Relaxed point defects in Mg3HgTe4 (P-43m)

Each is one defect in a periodic cell, named by the atoms that it adds and removes. Nearby atoms may have rearranged, and its site needn't be the most stable one. Unless it was free, the lattice is the bulk crystal's, which may come from another functional.

One interstitial Al atom (AlHg12Mg36Te48, charge +2, atomic moments summing to 0.5 μB), relaxed in r2SCAN+rVV10:
97
Lattice="6.459 12.9179 6.459 6.459 6.459 -12.9179 -6.459 12.9179 -6.459" pbc="T T T"
Mg 0.016 16.119 -16.128
Mg 3.235 19.231 -16.139
Te 1.613 17.728 -14.525
Mg 3.198 9.701 -12.894
Hg 6.437 12.961 -12.914
Mg 3.217 16.121 -12.924
Hg -0.029 19.369 -12.88
Mg 3.237 22.602 -12.795
Te 4.817 11.292 -11.291
Te 1.643 14.544 -11.287
Te -1.654 17.715 -11.277
Te 4.778 17.724 -11.27
Te 1.626 20.998 -11.253
Te 4.848 24.216 -11.274
Mg -0.007 9.693 -9.686
Mg 6.34 9.682 -9.682
Mg 3.211 12.906 -9.698
Mg -0.003 16.127 -9.722
Mg 6.478 16.185 -9.682
Mg 3.235 19.376 -9.668
Mg 0.01 22.613 -9.67
Mg 6.445 22.611 -9.663
Mg 3.234 25.81 -9.668
Te 4.801 14.584 -8.155
Te 4.804 8.078 -8.081
Te 1.649 11.267 -8.103
Te 8.128 11.26 -8.122
Te -1.615 14.529 -8.12
Te 1.663 17.683 -8.127
Te 8.116 17.769 -8.102
Te 4.807 21.019 -8.094
Te 1.645 24.183 -8.085
Te 8.099 24.189 -8.1
Te 4.813 27.473 -8.11
Hg 0.195 19.567 -6.668
Mg -3.222 16.148 -6.607
Mg 3.205 9.672 -6.459
Hg 0.037 12.906 -6.472
Mg 3.269 16.156 -6.455
Mg 9.681 16.173 -6.458
Hg 6.465 19.402 -6.463
Hg 6.458 25.842 -6.475
Mg -3.205 9.658 -6.443
Mg 3.245 22.615 -6.443
Hg 6.305 13.071 -6.322
Te 1.638 8.083 -4.823
Te 4.811 11.23 -4.813
Te -1.607 11.264 -4.838
Te 1.68 14.545 -4.841
Te -4.779 14.576 -4.796
Te 8.145 14.565 -4.803
Te -1.648 17.72 -4.811
Te 4.85 17.736 -4.829
Te 11.272 17.728 -4.771
Te 1.67 21.026 -4.782
Te 8.094 21.023 -4.807
Te 4.836 24.198 -4.826
Mg 0.024 3.244 -3.269
Mg 3.214 6.435 -3.252
Mg 3.247 25.844 -3.274
Mg 0.001 9.655 -3.244
Mg 3.271 12.921 -3.242
Al -3.218 16.149 -3.249
Mg 0.146 16.155 -3.232
Mg 6.483 16.153 -3.234
Mg 3.272 19.356 -3.232
Mg 9.654 19.387 -3.218
Mg 0.004 22.63 -3.249
Te -1.651 8.102 -1.652
Te 4.773 8.118 -1.675
Te 1.674 11.257 -1.702
Te -1.65 14.574 -1.671
Te 4.836 14.561 -1.661
Te 1.698 24.177 -1.659
Te 1.608 4.844 -1.642
Te 8.101 17.734 -1.638
Te 1.659 17.768 -1.619
Te 4.821 21.02 -1.647
Te -1.603 21.057 -1.611
Mg 3.252 9.72 0.009
Hg 6.472 12.934 -0.018
Mg 9.686 16.139 -0.017
Mg 3.265 16.153 -0.025
Hg 0.036 19.415 0.033
Hg 6.459 19.377 -0.014
Hg 0.195 12.717 0.167
Te 1.64 8.133 1.629
Te 4.828 11.311 1.642
Te 1.646 14.614 1.635
Te 8.108 14.559 1.63
Te 4.824 17.734 1.627
Te 1.673 21.023 1.671
Mg 3.253 6.595 3.238
Mg 3.225 12.95 3.212
Mg 3.244 19.342 3.235
Te 4.804 14.623 4.799
Hg 6.197 12.655 6.181

One interstitial Fe atom (FeHg6Mg18Te24, charge +2, atomic moments summing to 3.6 μB), relaxed in r2SCAN+rVV10:
49
Lattice="6.459 -6.459 6.459 6.459 -6.459 -6.459 6.459 12.9179 0" pbc="T T T"
Te 8.133 -4.807 -4.835
Te 11.273 -1.671 -4.836
Te 8.107 1.666 -4.831
Te 11.293 4.802 -4.787
Fe 9.709 -3.245 -3.254
Mg 9.697 -6.533 -3.246
Mg 6.39 -3.255 -3.245
Mg 9.704 0.052 -3.245
Mg 12.935 3.204 -3.225
Mg 9.682 6.45 -3.238
Te 11.282 -4.816 -1.668
Te 1.706 -1.688 -1.66
Te 8.121 -1.673 -1.679
Te 14.603 -1.651 -1.653
Te 4.836 1.612 -1.695
Te 11.303 1.62 -1.65
Te 8.137 4.737 -1.666
Te 14.576 4.789 -1.659
Te 11.28 8.061 -1.648
Hg 6.721 6.65 -0.252
Mg 3.247 3.217 -0.103
Mg 16.171 -3.216 0.004
Hg 12.967 -0.009 -0.043
Mg 9.764 3.223 0
Mg 16.115 3.194 -0.002
Hg 12.919 6.407 -0.045
Mg 9.71 9.631 0.002
Mg 9.698 -3.241 0.059
Hg 13.12 -6.674 0.181
Hg 6.3 0.174 0.186
Te 11.237 -8.115 1.623
Te 8.091 -4.854 1.597
Te 4.837 -1.694 1.631
Te 11.309 -1.634 1.599
Te 8.17 1.631 1.632
Te 14.559 1.609 1.638
Te 11.318 4.808 1.644
Te 8.127 8.074 1.671
Mg 9.665 -6.453 3.196
Mg 6.5 -3.272 3.196
Mg 12.9 -3.22 3.195
Mg 9.748 -0.025 3.201
Mg 6.545 3.227 3.216
Mg 12.938 3.204 3.213
Mg 9.74 6.431 3.225
Te 4.83 -4.786 4.806
Te 8.118 -1.644 4.753
Te 11.266 1.64 4.815
Hg 12.716 6.208 6.203

One interstitial Fe atom (FeHg6Mg18Te24, charge +4, atomic moments summing to 3.7 μB), relaxed in r2SCAN+rVV10:
49
Lattice="6.459 -6.459 6.459 6.459 -6.459 -6.459 6.459 12.9179 0" pbc="T T T"
Te 8.137 -4.74 -4.774
Te 11.201 -1.686 -4.771
Te 11.24 4.823 -4.74
Mg 9.664 -6.576 -3.237
Mg 6.297 -3.221 -3.235
Fe 9.669 -3.214 -3.226
Mg 9.676 0.155 -3.241
Mg 12.898 3.241 -3.193
Mg 9.639 6.473 -3.203
Te 11.219 -4.755 -1.706
Te 8.122 -1.668 -1.709
Te 4.819 1.623 -1.683
Te 11.256 -11.209 -1.612
Te 1.659 -1.652 -1.617
Te 14.582 -1.607 -1.62
Te 11.282 1.649 -1.608
Te 8.103 4.768 -1.623
Te 14.529 4.826 -1.616
Te 11.233 8.09 -1.615
Hg 6.772 6.762 -0.269
Mg 3.214 3.245 -0.156
Mg 16.139 -3.19 0.029
Hg 12.957 0.023 -0.037
Mg 16.057 3.207 0.02
Mg 9.751 3.273 0.021
Hg 12.859 6.441 -0.041
Mg 9.669 9.67 0.026
Mg 9.667 -3.216 0.086
Hg 13.144 -6.731 0.287
Hg 6.205 0.286 0.297
Te 11.167 -8.088 1.638
Te 8.053 -4.833 1.633
Te 14.511 -4.751 1.634
Te 4.819 -1.681 1.641
Te 11.286 -1.601 1.63
Te 8.175 1.661 1.645
Te 14.503 1.631 1.686
Te 11.294 4.86 1.689
Te 8.103 8.127 1.716
Mg 9.623 -6.435 3.236
Mg 6.456 -3.249 3.228
Mg 12.878 -3.187 3.231
Mg 9.724 0.008 3.236
Mg 6.584 3.256 3.225
Mg 12.897 3.241 3.261
Mg 9.708 6.485 3.258
Te 8.068 -1.601 4.763
Te 11.236 1.667 4.853
Hg 12.591 6.162 6.189

One interstitial Fe atom (FeHg6Mg18Te24, atomic moments summing to 2.2 μB), loosely relaxed in r2SCAN+rVV10:
49
Lattice="6.459 -6.459 6.459 6.459 -6.459 -6.459 6.459 12.9179 0" pbc="T T T"
Te 8.005 -4.845 -4.839
Te 11.296 -1.55 -4.843
Te 11.283 4.824 -4.802
Fe 9.972 -3.515 -3.52
Mg 9.707 -6.44 -3.26
Mg 6.345 -3.248 -3.262
Mg 9.701 0.115 -3.265
Mg 12.902 -3.23 -3.239
Mg 12.908 3.235 -3.212
Mg 9.687 6.477 -3.238
Te 8.319 -1.863 -1.89
Te 8.138 -8.104 -1.68
Te 1.721 -1.718 -1.687
Te 14.573 -1.671 -1.672
Te 8.166 4.732 -1.685
Te 11.272 -11.266 -1.616
Te 11.304 -4.847 -1.57
Te 4.815 1.651 -1.648
Te 11.269 1.676 -1.611
Te 11.247 8.09 -1.61
Hg 6.59 -0.164 -0.168
Hg 6.642 6.479 -0.15
Hg 12.952 -0.023 -0.063
Hg 12.957 6.416 -0.057
Hg 13.113 -6.638 -0.001
Mg 16.151 -3.212 0.014
Mg 3.276 3.176 0.041
Mg 16.132 3.238 0.016
Mg 9.71 -3.245 0.088
Mg 9.693 3.212 0.101
Mg 9.698 9.668 0.085
Te 11.247 -8.044 1.618
Te 8.048 -4.821 1.637
Te 14.508 -4.773 1.619
Te 11.274 -1.574 1.64
Te 14.549 1.635 1.634
Te 4.814 -1.638 1.665
Te 8.059 1.644 1.668
Te 11.309 4.839 1.658
Te 8.08 8.075 1.682
Mg 9.676 -6.397 3.226
Mg 6.416 -3.231 3.227
Mg 12.845 -3.208 3.221
Mg 9.683 0.062 3.23
Mg 12.91 3.205 3.226
Mg 9.71 6.456 3.244
Te 8.19 -1.726 4.764
Te 11.288 1.641 4.857
Hg 12.884 6.294 6.289

One interstitial Fe atom (FeHg6Mg18Te24, charge -2, atomic moments summing to 3.6 μB), relaxed in r2SCAN+rVV10:
49
Lattice="6.459 -6.459 6.459 6.459 -6.459 -6.459 6.459 12.9179 0" pbc="T T T"
Hg 13.946 5.153 -5.198
Te 8.274 -4.667 -5.007
Te 11.351 -1.459 -4.76
Te 11.097 4.71 -4.714
Mg 6.543 -3.275 -3.33
Mg 9.7 0.153 -3.226
Mg 12.928 3.216 -3.203
Mg 6.429 3.263 -3.182
Mg 9.663 6.485 -3.207
Mg 9.592 -6.312 -3.14
Te 8.212 -1.642 -1.787
Te 4.841 -4.821 -1.658
Te 14.552 -1.617 -1.684
Te 8.072 -8.061 -1.554
Te 11.258 -4.669 -1.603
Te 4.692 1.837 -1.592
Te 8.104 4.838 -1.61
Te 11.293 1.689 -1.546
Te 11.449 -11.442 -1.408
Hg 5.367 -1.25 -1.262
Mg 9.771 -9.732 -0.1
Hg 12.866 -6.424 -0.09
Mg 16.09 -3.224 -0.024
Mg 9.665 -3.092 0.023
Mg 3.28 -3.038 -0.043
Hg 12.929 -0.038 0.014
Mg 3.268 3.592 -0.027
Hg 6.549 6.536 0.02
Fe 3.209 -0.345 0.061
Mg 9.602 3.209 0.114
Hg 12.87 6.468 0.081
Te 7.908 1.549 1.453
Te 11.303 -8.088 1.569
Te 14.478 -4.784 1.629
Te 8.04 -4.689 1.604
Te 14.58 1.663 1.614
Te 8.231 8.126 1.647
Te 11.262 -1.563 1.712
Te 11.225 4.836 1.691
Te 4.886 -1.441 1.909
Mg 9.759 -6.313 3.112
Mg 9.599 0.212 3.121
Mg 6.516 3.201 3.132
Mg 12.929 3.231 3.196
Mg 6.347 -3.311 3.377
Mg 9.8 6.57 3.361
Te 8.031 -7.887 4.578
Te 8.069 -1.502 4.713
Te 11.291 1.678 4.826

One interstitial Fe atom (FeHg6Mg18Te24, charge -4), loosely relaxed in r2SCAN+rVV10:
49
Lattice="6.459 -6.459 6.459 6.459 -6.459 -6.459 6.459 12.9179 0" pbc="T T T"
Te 8.079 -4.418 -4.991
Te 8.12 1.601 -4.851
Te 11.255 4.743 -4.848
Te 11.369 -1.551 -4.393
Fe 10.176 -3.82 -3.94
Mg 9.642 -6.531 -3.544
Mg 13.007 3.184 -3.341
Mg 9.785 6.459 -3.321
Mg 6.55 3.288 -3.189
Mg 6.515 -3.001 -3.142
Mg 9.577 -0.002 -3.032
Te 4.937 1.464 -1.871
Te 8.188 -8.132 -1.688
Te 4.913 -4.808 -1.725
Te 11.09 -4.843 -1.655
Te 14.659 -1.68 -1.675
Te 8.316 4.845 -1.683
Te 11.326 1.701 -1.628
Te 7.895 -1.413 -1.405
Hg 5.327 5.264 -1.173
Mg 3.651 3.376 -0.172
Mg 9.823 -9.813 -0.15
Hg 6.541 -6.469 -0.089
Hg 12.991 -6.443 -0.145
Mg 9.581 -3.094 -0.071
Hg 12.957 -0.049 -0.146
Mg 16.193 -3.281 -0.015
Mg 9.736 3.264 0.031
Mg 9.676 9.577 0.028
Hg 1.166 -0.902 1.008
Hg 5.286 1.193 1.074
Te 11.307 -8.106 1.491
Te 14.6 1.612 1.532
Te 8.013 7.942 1.518
Te 8.107 -4.795 1.606
Te 4.943 -1.79 1.559
Te 11.344 -1.664 1.55
Te 8.214 1.582 1.623
Te 11.324 4.91 1.612
Mg 9.705 -6.511 3.089
Mg 12.967 3.246 3.106
Mg 9.724 6.623 3.223
Mg 6.357 -3.366 3.304
Mg 9.814 -0.015 3.265
Mg 6.552 3.092 3.275
Te 8.252 -8.23 4.643
Te 8.098 -1.704 4.732
Te 11.348 1.783 4.737
Te 11.475 7.843 4.969

One interstitial Fe atom (FeHg6Mg18Te24, charge -3, atomic moments summing to 2.9 μB), relaxed in r2SCAN+rVV10:
49
Lattice="6.459 -6.459 6.459 6.459 -6.459 -6.459 6.459 12.9179 0" pbc="T T T"
Te 8.152 1.624 -4.862
Te 8.024 -4.658 -4.806
Te 11.422 4.803 -4.835
Te 11.321 -1.455 -4.451
Fe 10.32 -3.767 -3.831
Mg 9.837 -6.482 -3.406
Mg 13.084 3.109 -3.331
Mg 9.788 6.456 -3.325
Mg 6.51 3.248 -3.221
Mg 6.478 -3.065 -3.106
Mg 9.538 0.022 -2.994
Te 4.941 1.42 -1.881
Te 8.189 -8.093 -1.752
Te 8.377 4.748 -1.768
Te 4.833 -4.811 -1.688
Te 1.806 -1.72 -1.696
Te 14.665 -1.695 -1.644
Te 11.356 1.706 -1.647
Te 11.255 -4.808 -1.501
Te 7.881 -1.458 -1.408
Hg 5.362 5.12 -1.148
Hg 6.515 -6.467 -0.125
Mg 9.608 -3.082 -0.053
Hg 0.187 -0.119 -0.052
Hg 12.936 -0.053 -0.139
Mg 3.604 3.215 -0.12
Mg 16.176 3.179 -0.095
Hg 13.08 -6.591 -0.018
Mg 16.266 -3.257 -0.003
Mg 9.799 3.266 0.034
Mg 9.621 9.477 0.114
Hg 5.397 1.177 1.117
Te 11.285 -8.163 1.544
Te 7.959 7.821 1.504
Te 8.107 -4.82 1.572
Te 4.837 -1.836 1.566
Te 11.341 -1.63 1.576
Te 14.591 1.619 1.567
Te 11.392 4.884 1.635
Te 8.361 1.594 1.656
Mg 9.705 -6.488 3.082
Mg 6.448 -3.283 3.204
Mg 6.598 3.104 3.194
Mg 12.973 3.227 3.198
Mg 9.676 6.497 3.167
Mg 9.895 0.029 3.342
Te 8.162 -1.737 4.756
Te 11.351 8.004 4.829
Te 11.464 1.729 4.883

One interstitial Fe atom (FeHg6Mg18Te24, charge -1, atomic moments summing to 2.9 μB), loosely relaxed in r2SCAN+rVV10:
49
Lattice="6.459 -6.459 6.459 6.459 -6.459 -6.459 6.459 12.9179 0" pbc="T T T"
Hg 13.838 5.073 -5.314
Te 8.244 -4.765 -5.029
Te 11.273 -1.515 -4.741
Te 11.083 4.712 -4.659
Mg 6.499 -3.329 -3.413
Mg 9.649 0.169 -3.234
Mg 12.885 3.158 -3.172
Mg 9.662 6.552 -3.188
Mg 9.592 -6.244 -3.088
Te 8.078 -1.66 -1.813
Te 4.742 1.857 -1.763
Te 14.565 -1.612 -1.684
Te 4.824 -4.74 -1.636
Te 11.266 -4.634 -1.583
Te 14.535 4.834 -1.613
Te 8.129 4.877 -1.59
Te 11.237 1.663 -1.526
Te 11.481 -11.446 -1.39
Hg 5.613 -0.843 -0.844
Mg 9.784 -9.722 -0.109
Hg 12.892 -6.432 -0.09
Mg 16.125 -3.203 -0.041
Mg 9.652 -3.047 0.026
Hg 12.945 -0.023 -0.003
Mg 3.274 3.475 -0.043
Hg 12.829 6.405 -0.014
Hg 6.458 6.476 0.024
Mg 3.193 -3.172 0.064
Fe 3.185 -0.55 0.134
Mg 9.595 3.22 0.144
Te 7.976 -4.669 1.494
Te 7.876 1.544 1.451
Te 11.314 -8.071 1.566
Te 14.499 -4.758 1.588
Te 14.585 1.681 1.594
Te 11.252 -1.52 1.694
Te 11.265 4.831 1.707
Te 8.156 8.025 1.704
Te 4.801 -1.525 1.99
Mg 9.757 -6.202 2.932
Mg 9.601 0.24 3.126
Mg 6.52 3.221 3.14
Mg 12.971 -3.098 3.203
Mg 12.993 3.254 3.22
Mg 6.432 -3.362 3.404
Mg 9.831 6.557 3.383
Te 8.249 -7.877 4.506
Te 8.104 -1.518 4.725
Te 11.322 1.701 4.816

One interstitial Fe atom (FeHg6Mg18Te24, charge +1, atomic moments summing to 2.8 μB), relaxed in r2SCAN+rVV10:
49
Lattice="6.459 -6.459 6.459 6.459 -6.459 -6.459 6.459 12.9179 0" pbc="T T T"
Te 8.09 -4.855 -4.861
Te 8.12 1.64 -4.819
Te 11.288 4.798 -4.799
Fe 9.704 -3.241 -3.265
Mg 9.699 -6.471 -3.248
Mg 6.469 -3.255 -3.245
Mg 9.71 -0.023 -3.249
Mg 12.934 3.206 -3.222
Mg 9.694 6.457 -3.237
Te 8.127 -8.115 -1.665
Te 11.317 -4.852 -1.652
Te 1.692 -1.683 -1.662
Te 14.582 -1.663 -1.656
Te 4.819 1.635 -1.672
Te 11.291 1.609 -1.659
Te 8.134 4.754 -1.669
Te 11.295 8.079 -1.655
Te 8.091 -1.637 -1.648
Hg 6.641 6.585 -0.181
Mg 9.704 -3.247 -0.028
Mg 16.158 -3.23 0.001
Hg 12.947 -0.017 -0.037
Mg 3.248 3.216 -0.003
Mg 9.741 3.208 -0.004
Mg 16.135 3.211 -0.003
Hg 12.937 6.429 -0.039
Mg 9.719 9.648 0
Hg 13.062 -6.612 0.112
Hg 6.352 0.116 0.113
Te 11.268 -8.124 1.637
Te 8.117 -4.838 1.6
Te 4.832 -1.674 1.641
Te 11.295 -1.656 1.597
Te 8.145 1.633 1.64
Te 14.562 1.613 1.629
Te 4.865 4.827 1.6
Te 11.31 4.81 1.628
Te 8.128 8.081 1.658
Mg 9.686 -6.458 3.202
Mg 6.501 -3.259 3.198
Mg 12.908 -3.236 3.197
Mg 9.728 -0.034 3.2
Mg 6.483 3.221 3.213
Mg 12.933 3.209 3.207
Mg 9.722 6.424 3.224
Te 4.826 -4.8 4.796
Te 8.134 -1.666 4.784
Te 11.267 1.636 4.804
Hg 12.785 6.286 6.279

One interstitial Fe atom (FeHg6Mg18Te24, charge +3, atomic moments summing to 4.3 μB), relaxed in r2SCAN+rVV10:
49
Lattice="6.459 -6.459 6.459 6.459 -6.459 -6.459 6.459 12.9179 0" pbc="T T T"
Te 8.168 -4.773 -4.783
Te 11.242 -1.716 -4.779
Te 8.099 1.677 -4.835
Te 11.296 4.815 -4.785
Mg 9.694 -6.612 -3.24
Mg 6.317 -3.259 -3.239
Fe 9.705 -3.247 -3.25
Mg 9.713 0.118 -3.237
Mg 12.929 3.209 -3.237
Mg 9.685 6.458 -3.245
Te 11.246 -4.783 -1.724
Te 1.706 -1.7 -1.658
Te 8.159 -1.713 -1.728
Te 4.842 1.602 -1.714
Te 8.147 4.739 -1.672
Te 14.614 -1.638 -1.635
Te 11.32 1.628 -1.638
Te 14.555 4.781 -1.647
Te 11.267 8.055 -1.627
Hg 6.789 6.727 -0.339
Mg 3.25 3.213 -0.148
Mg 16.181 -3.206 0.015
Hg 12.987 0.011 -0.036
Mg 9.779 3.242 -0.009
Mg 16.099 3.182 -0.007
Hg 12.905 6.402 -0.038
Mg 9.696 9.626 0.014
Mg 9.705 -3.244 0.11
Hg 13.191 -6.748 0.252
Hg 6.232 0.249 0.257
Te 11.217 -8.111 1.609
Te 8.09 -4.869 1.598
Te 4.853 -1.713 1.625
Te 11.324 -1.623 1.596
Te 8.197 1.625 1.616
Te 14.559 1.616 1.648
Te 11.314 4.815 1.647
Te 8.114 8.072 1.674
Mg 9.651 -6.464 3.201
Mg 6.505 -3.295 3.2
Mg 12.901 -3.204 3.199
Mg 9.763 -0.029 3.201
Mg 6.628 3.223 3.223
Mg 12.929 3.208 3.205
Mg 9.73 6.431 3.213
Te 8.113 -1.642 4.739
Te 4.813 -4.781 4.797
Te 11.252 1.65 4.814
Hg 12.64 6.143 6.117
